Relaxed structures from a DFT study of the etch step (*N)2(*NH)SiF + CH3F(g) → (*N)2SiF2 + *NH(CH3) (CH3F breaking the Si-N back bond (to *NH)) on β-Si3N4(0001) with 6.0 F and 6.0 NH per nm²

They can include metastable forms, forms that only their symmetry keeps from distorting, and reference structures, such as a clean host or a free molecule. Many lattices were held, and may come from another functional. Learned potentials proposed many of the starting structures, and made any amorphous part.

A slab (1 C, 10 F, 30 H, 60 N and 45 Si atoms), relaxed in r2SCAN+rVV10 with the first 60 atoms held:
146
Lattice="13.1581 0 0 -6.5791 11.3953 0 0 0 25" pbc="T T F"
H 10.907 0.976 6
H 6.859 1.361 6
H 1.971 1.461 6
H 4.328 4.775 6
H 0.28 5.159 6
H 8.55 5.26 6
H -2.251 8.573 6
H 6.859 8.958 6
H 1.971 9.058 6
H 4.546 1.866 6.36
H -0.657 2.727 6.36
H 9.269 3.005 6.359
H -2.033 5.664 6.36
H 5.922 6.525 6.36
H 2.689 6.803 6.359
H 4.546 9.463 6.36
H -0.657 10.323 6.36
H -3.89 10.602 6.359
N 8.772 0 7.197
Si 10.487 0.212 7.197
Si 7.731 1.379 7.197
Si 1.52 2.207 7.197
N -0.203 2.392 7.197
N 4.609 2.426 7.197
N 8.752 2.779 7.197
N 2.193 3.798 7.197
Si 3.908 4.011 7.197
Si 1.152 5.177 7.197
Si 8.099 6.006 7.197
N -1.97 6.225 7.197
N 6.376 6.191 7.197
N 2.173 6.577 7.197
N -4.386 7.597 7.197
Si -2.672 7.809 7.197
Si 7.731 8.975 7.197
Si 1.52 9.804 7.197
N -0.203 9.989 7.197
N 4.609 10.023 7.197
N -4.406 10.375 7.197
N 4.386 0 8.649
N 10.985 1.02 8.649
N 1.97 1.372 8.649
N 6.783 1.406 8.649
Si 5.059 1.591 8.649
Si -1.152 2.42 8.649
Si 9.251 3.586 8.649
N -2.193 3.799 8.649
N 4.406 4.818 8.649
N 0.203 5.205 8.649
N 8.549 5.171 8.649
Si -1.52 5.389 8.649
Si 5.427 6.218 8.649
Si 2.672 7.384 8.649
N 4.386 7.597 8.649
N -2.173 8.617 8.649
N 1.97 8.969 8.649
N 6.782 9.003 8.649
Si 5.059 9.188 8.649
Si -1.152 10.017 8.649
Si -3.908 11.183 8.649
N 8.772 0 10.103
Si 10.488 0.203 10.091
Si 7.739 1.385 10.092
Si 1.509 2.211 10.091
N -0.219 2.386 10.104
N 4.624 2.417 10.103
N 8.753 2.795 10.103
N 2.193 3.798 10.102
Si 3.909 4.001 10.091
Si 1.16 5.183 10.092
Si 8.089 6.009 10.092
N -1.96 6.213 10.104
N 6.361 6.184 10.104
N 2.178 6.591 10.103
N -4.386 7.597 10.104
Si -2.67 7.798 10.091
Si 7.739 8.982 10.091
Si 1.51 9.808 10.091
N -0.219 9.985 10.104
N 4.621 10.013 10.103
N -4.403 10.391 10.103
N 10.949 1.028 11.535
N 1.998 1.4 11.533
N 6.793 1.372 11.536
N 4.37 4.827 11.535
N 0.214 5.17 11.535
N 8.574 5.197 11.536
N -2.21 8.625 11.535
N 1.994 8.994 11.535
N 6.793 8.97 11.536
Si 5.077 1.59 11.569
Si -1.16 2.405 11.574
Si 9.245 3.602 11.57
Si -1.502 5.385 11.57
Si 5.416 6.204 11.569
Si 2.665 7.399 11.569
Si 5.076 9.185 11.568
Si -1.164 10.003 11.569
Si -3.914 11.201 11.568
N 4.386 0 11.672
N -2.193 3.797 11.67
N 4.386 7.597 11.671
N -0.14 2.346 12.945
N 4.615 2.502 12.943
N 8.69 2.743 12.944
N 6.438 6.153 12.943
N -1.967 6.296 12.944
N 2.109 6.543 12.942
N -0.144 9.946 12.944
N 4.611 10.095 12.944
N -4.47 10.341 12.942
Si 10.46 0.227 12.975
Si 7.727 1.351 12.979
Si 1.545 2.22 12.977
Si 3.884 4.028 12.979
Si 1.147 5.15 12.982
Si 8.124 6.016 12.98
Si -2.693 7.823 12.979
Si 7.729 8.948 12.978
Si 1.542 9.813 12.977
N 2.193 3.8 13.131
N -4.386 7.597 13.131
N 2.19 11.393 13.129
H 4.637 1.977 13.81
H -0.579 2.586 13.83
H 9.14 3.022 13.809
H -1.924 5.776 13.813
H 5.968 6.377 13.813
H 2.544 6.831 13.811
H 4.609 9.559 13.804
H -0.611 10.184 13.812
H -4.01 10.614 13.804
F 2.069 1.393 14.241
F 10.915 1.062 14.257
F 6.77 1.327 14.257
F 4.346 4.869 14.256
F 0.189 5.14 14.255
F 8.618 5.199 14.258
F -2.235 8.666 14.256
F 6.775 8.934 14.26
F 2.044 8.998 14.256
H -0.062 0.538 15.628
F -0.215 2.548 15.862
C -0.081 1.276 16.431
H 0.854 1.255 16.993
H 12.223 1.106 17.088

A slab (1 C, 10 F, 30 H, 60 N and 45 Si atoms), relaxed in r2SCAN+rVV10 with the first 60 atoms held:
146
Lattice="13.1581 0 0 -6.5791 11.3953 0 0 0 25" pbc="T T F"
H 10.907 0.976 6
H 6.859 1.361 6
H 1.971 1.461 6
H 4.328 4.775 6
H 0.28 5.159 6
H 8.55 5.26 6
H -2.251 8.573 6
H 6.859 8.958 6
H 1.971 9.058 6
H 4.546 1.866 6.36
H -0.657 2.727 6.36
H 9.269 3.005 6.359
H -2.033 5.664 6.36
H 5.922 6.525 6.36
H 2.689 6.803 6.359
H 4.546 9.463 6.36
H -0.657 10.323 6.36
H -3.89 10.602 6.359
N 8.772 0 7.197
Si 10.487 0.212 7.197
Si 7.731 1.379 7.197
Si 1.52 2.207 7.197
N -0.203 2.392 7.197
N 4.609 2.426 7.197
N 8.752 2.779 7.197
N 2.193 3.798 7.197
Si 3.908 4.011 7.197
Si 1.152 5.177 7.197
Si 8.099 6.006 7.197
N -1.97 6.225 7.197
N 6.376 6.191 7.197
N 2.173 6.577 7.197
N -4.386 7.597 7.197
Si -2.672 7.809 7.197
Si 7.731 8.975 7.197
Si 1.52 9.804 7.197
N -0.203 9.989 7.197
N 4.609 10.023 7.197
N -4.406 10.375 7.197
N 4.386 0 8.649
N 10.985 1.02 8.649
N 1.97 1.372 8.649
N 6.783 1.406 8.649
Si 5.059 1.591 8.649
Si -1.152 2.42 8.649
Si 9.251 3.586 8.649
N -2.193 3.799 8.649
N 4.406 4.818 8.649
N 0.203 5.205 8.649
N 8.549 5.171 8.649
Si -1.52 5.389 8.649
Si 5.427 6.218 8.649
Si 2.672 7.384 8.649
N 4.386 7.597 8.649
N -2.173 8.617 8.649
N 1.97 8.969 8.649
N 6.782 9.003 8.649
Si 5.059 9.188 8.649
Si -1.152 10.017 8.649
Si -3.908 11.183 8.649
Si 10.516 0.21 10.116
Si 7.742 1.366 10.082
Si 1.501 2.197 10.121
N 4.636 2.422 10.095
N 8.725 2.786 10.083
N 2.187 3.786 10.112
Si 3.902 3.994 10.083
Si 1.157 5.171 10.087
Si 8.075 6.009 10.089
N -1.956 6.248 10.078
N 6.351 6.18 10.105
N 2.176 6.574 10.087
N 8.764 7.591 10.1
Si -2.682 7.812 10.081
Si 7.735 8.973 10.088
Si 1.524 9.797 10.097
N -0.205 9.972 10.099
N 4.632 10.014 10.108
N -4.389 10.364 10.085
N 2.216 11.388 10.117
N -0.234 2.37 10.196
N 2.132 1.37 11.5
N 6.804 1.353 11.526
Si 9.193 3.613 11.531
N 10.882 3.856 11.468
N 4.335 4.829 11.526
N 0.193 5.152 11.521
N 8.519 5.197 11.539
Si -1.523 5.403 11.517
N -2.225 8.629 11.528
N 1.985 8.951 11.533
N 6.797 8.972 11.537
Si -3.848 11.14 11.531
N 10.983 1.01 11.605
Si 5.097 1.591 11.551
Si 5.404 6.189 11.568
Si 2.672 7.359 11.555
N 4.387 7.583 11.649
Si 5.078 9.166 11.564
Si -1.142 9.979 11.567
Si -1.255 2.477 11.695
N -2.146 11.383 11.659
N 4.669 2.545 12.908
N 8.712 2.719 12.917
N -1.969 6.284 12.919
N 2.17 6.417 12.891
N 4.589 10.039 12.944
N -4.392 10.29 12.914
Si 10.438 0.163 13.009
Si 7.739 1.33 12.963
Si 3.843 4.023 12.962
Si 1.123 5.073 12.966
Si 8.094 6.004 12.991
N 6.407 6.142 12.957
Si -2.706 7.809 12.966
Si 7.742 8.945 12.972
Si 1.535 9.766 12.977
N -0.149 9.888 12.954
Si 1.893 1.961 13.082
N 8.761 7.575 13.128
N 2.164 11.349 13.104
N 2.127 3.667 13.154
N -0.872 3.022 13.347
F 0.571 1.132 13.424
H -1.52 3.791 13.383
H 4.795 2.062 13.79
H 9.121 3.034 13.789
H -1.656 5.909 13.808
H 5.932 6.397 13.816
H 2.528 6.744 13.782
H 4.625 9.51 13.807
H -0.616 10.149 13.815
H -3.903 10.536 13.767
F 2.793 1.323 14.246
F 6.78 1.329 14.241
F 2.046 8.932 14.239
F 4.262 4.848 14.26
F 8.591 5.17 14.258
F 0.281 5.331 14.299
F -2.232 8.615 14.26
F 6.795 8.957 14.256
F 10.796 0.859 14.384
C -0.541 2.769 14.775
H 0.481 3.065 15.026
H -0.692 1.749 15.09
H -1.198 3.411 15.368

A slab (1 C, 10 F, 30 H, 60 N and 45 Si atoms), relaxed in r2SCAN+rVV10 with the first 60 atoms held:
146
Lattice="13.1581 0 0 -6.5791 11.3953 0 0 0 25" pbc="T T F"
H 10.907 0.976 6
H 6.859 1.361 6
H 1.971 1.461 6
H 4.328 4.775 6
H 0.28 5.159 6
H 8.55 5.26 6
H -2.251 8.573 6
H 6.859 8.958 6
H 1.971 9.058 6
H 4.546 1.866 6.36
H -0.657 2.727 6.36
H 9.269 3.005 6.359
H -2.033 5.664 6.36
H 5.922 6.525 6.36
H 2.689 6.803 6.359
H 4.546 9.463 6.36
H -0.657 10.323 6.36
H -3.89 10.602 6.359
N 8.772 0 7.197
Si 10.487 0.212 7.197
Si 7.731 1.379 7.197
Si 1.52 2.207 7.197
N -0.203 2.392 7.197
N 4.609 2.426 7.197
N 8.752 2.779 7.197
N 2.193 3.798 7.197
Si 3.908 4.011 7.197
Si 1.152 5.177 7.197
Si 8.099 6.006 7.197
N -1.97 6.225 7.197
N 6.376 6.191 7.197
N 2.173 6.577 7.197
N -4.386 7.597 7.197
Si -2.672 7.809 7.197
Si 7.731 8.975 7.197
Si 1.52 9.804 7.197
N -0.203 9.989 7.197
N 4.609 10.023 7.197
N -4.406 10.375 7.197
N 4.386 0 8.649
N 10.985 1.02 8.649
N 1.97 1.372 8.649
N 6.783 1.406 8.649
Si 5.059 1.591 8.649
Si -1.152 2.42 8.649
Si 9.251 3.586 8.649
N -2.193 3.799 8.649
N 4.406 4.818 8.649
N 0.203 5.205 8.649
N 8.549 5.171 8.649
Si -1.52 5.389 8.649
Si 5.427 6.218 8.649
Si 2.672 7.384 8.649
N 4.386 7.597 8.649
N -2.173 8.617 8.649
N 1.97 8.969 8.649
N 6.782 9.003 8.649
Si 5.059 9.188 8.649
Si -1.152 10.017 8.649
Si -3.908 11.183 8.649
Si 10.479 0.188 10.077
Si 7.742 1.377 10.084
N -0.222 2.366 10.114
N 4.621 2.428 10.09
N 8.77 2.783 10.102
N 2.194 3.784 10.092
Si 3.902 4.005 10.081
Si 1.167 5.163 10.085
Si 8.097 6.015 10.09
N -1.959 6.203 10.111
N 6.373 6.206 10.093
N 2.168 6.586 10.099
N -4.389 7.606 10.112
Si -2.669 7.797 10.093
Si 7.739 9.003 10.096
Si 1.496 9.8 10.09
N -0.226 9.984 10.103
N 4.621 10.011 10.101
N -4.404 10.409 10.111
N 2.191 11.384 10.092
Si 1.524 2.186 10.153
N 10.925 1 11.541
N 6.788 1.354 11.507
Si -1.186 2.366 11.542
N 4.373 4.873 11.489
N 0.224 5.116 11.535
N 8.587 5.184 11.527
Si 5.424 6.227 11.546
N -2.207 8.617 11.531
N 1.959 8.978 11.531
N 6.782 9.007 11.549
N 1.963 1.41 11.632
Si 5.083 1.616 11.554
Si 9.244 3.585 11.574
Si -1.486 5.374 11.575
Si 2.653 7.396 11.563
Si 5.053 9.187 11.575
Si -1.186 10.013 11.561
Si -3.908 11.234 11.587
N 4.392 0.027 11.656
N -2.173 3.772 11.713
N 4.376 7.604 11.665
H 12.87 0.031 12.713
N 4.787 2.617 12.906
N 8.664 2.725 12.934
Si 3.95 4.079 12.942
N 6.443 6.168 12.92
N -1.946 6.288 12.943
N 2.087 6.56 12.944
N 4.479 10.068 12.938
N -4.363 10.244 12.919
Si 10.33 0.21 12.957
Si 7.672 1.353 12.968
N -0.153 2.137 13.015
Si 1.191 5.13 12.963
Si 8.124 5.989 12.976
Si -2.686 7.811 12.975
Si 7.755 8.914 12.969
Si 1.477 9.779 12.972
N -0.2 9.913 12.952
N 2.273 3.826 13.068
N 8.781 7.557 13.135
N 2.089 11.367 13.097
Si 1.736 2.217 13.317
C -0.028 0.709 13.509
H -3.808 10.434 13.746
H 0.99 0.431 13.781
H 4.774 2.092 13.772
H -0.559 2.68 13.779
H 9.093 3.005 13.809
H -1.874 5.788 13.822
H 5.97 6.369 13.794
H 2.547 6.826 13.807
H 4.391 9.494 13.77
H -0.661 10.185 13.813
F 2.889 1.228 13.955
F 10.658 1.133 14.23
F 0.187 5.03 14.201
F 4.374 4.951 14.214
F 8.599 5.156 14.25
F 6.782 8.97 14.236
F 6.741 1.325 14.261
F -2.241 8.63 14.271
F 2.001 8.991 14.259
H 12.555 0.554 14.408
F 1.215 2.456 14.893
